Relaxed surfaces of LiCrO2 (Pnma)

Miller indices refer to the conventional cell with roughly a = 9.5 Å, b = 2.9 Å, c = 4.9 Å. A slab's termination, or an adsorbate's site, needn't be the most stable one. Unless it was free, the lattice is the bulk crystal's, which may come from another functional.

A (101) slab (24 Cr, 24 Li and 48 O atoms), relaxed in r2SCAN+rVV10:
96
Lattice="5.6993 0 0 0.0135 10.7255 0 0 0 27.63" pbc="T T F"
Li 2.152 8.338 7.378
Li 5.002 8.338 7.378
Li 0.722 4.994 7.995
Li 3.572 4.994 7.995
O 2.143 6.563 7.989
O 4.992 6.563 7.989
O 2.124 3.508 8.391
O 4.974 3.508 8.391
O 0.732 9.01 8.411
O 3.581 9.01 8.411
Cr 0.699 2.133 8.682
Cr 3.549 2.133 8.682
O 2.125 0.848 8.81
O 4.974 0.848 8.81
Cr 0.715 7.144 9.207
Cr 3.565 7.144 9.207
Cr 2.157 9.754 9.626
Cr 5.007 9.754 9.626
O 0.734 5.385 10.132
O 3.583 5.385 10.132
Cr 2.157 4.065 10.344
Cr 5.007 4.065 10.344
O 2.142 7.899 10.414
O 4.992 7.899 10.414
O 0.73 2.655 10.509
O 3.58 2.655 10.509
Li 2.135 1.206 10.855
Li 4.984 1.206 10.855
O 0.735 10.338 10.904
O 3.585 10.338 10.904
Li 2.146 6.277 11.523
Li 4.996 6.277 11.523
Li 0.728 8.413 11.697
Li 3.578 8.413 11.697
O 2.139 4.329 12.323
O 4.989 4.329 12.323
Li 0.724 2.678 12.466
Li 3.574 2.678 12.466
O 2.137 1.284 12.78
O 4.987 1.284 12.78
O 0.733 6.789 12.848
O 3.583 6.789 12.848
Cr 0.723 10.606 12.906
Cr 3.573 10.606 12.906
O 2.145 9.266 13.158
O 4.995 9.266 13.158
Cr 0.716 4.915 13.563
Cr 3.566 4.915 13.563
Cr 2.161 7.48 14.067
Cr 5.01 7.48 14.067
O 0.731 3.13 14.472
O 3.581 3.13 14.472
Cr 2.153 1.79 14.724
Cr 5.003 1.79 14.724
O 0.726 0.386 14.85
O 3.576 0.386 14.85
O 2.143 5.606 14.782
O 4.993 5.606 14.782
Li 2.152 9.717 15.164
Li 5.002 9.717 15.164
O 0.738 8.067 15.307
O 3.587 8.067 15.307
Li 2.148 3.983 15.933
Li 4.998 3.983 15.933
Li 0.731 6.119 16.107
Li 3.58 6.119 16.107
O 2.141 2.058 16.726
O 4.991 2.058 16.726
Li 0.728 0.464 16.775
Li 3.578 0.464 16.775
O 2.146 9.74 17.121
O 4.996 9.74 17.121
O 0.734 4.497 17.216
O 3.584 4.497 17.216
Cr 0.72 8.33 17.286
Cr 3.569 8.33 17.286
O 2.143 7.011 17.498
O 4.993 7.011 17.498
Cr 0.72 2.642 18.004
Cr 3.569 2.642 18.004
Cr 2.161 5.252 18.423
Cr 5.011 5.252 18.423
O 0.738 0.822 18.82
O 3.588 0.822 18.82
Cr 2.177 10.262 18.948
Cr 5.027 10.262 18.948
O 2.145 3.385 19.219
O 4.995 3.385 19.219
O 0.752 8.888 19.239
O 3.602 8.888 19.239
O 0.734 5.833 19.641
O 3.584 5.833 19.641
Li 2.155 7.401 19.635
Li 5.004 7.401 19.635
Li 0.725 4.058 20.252
Li 3.574 4.058 20.252
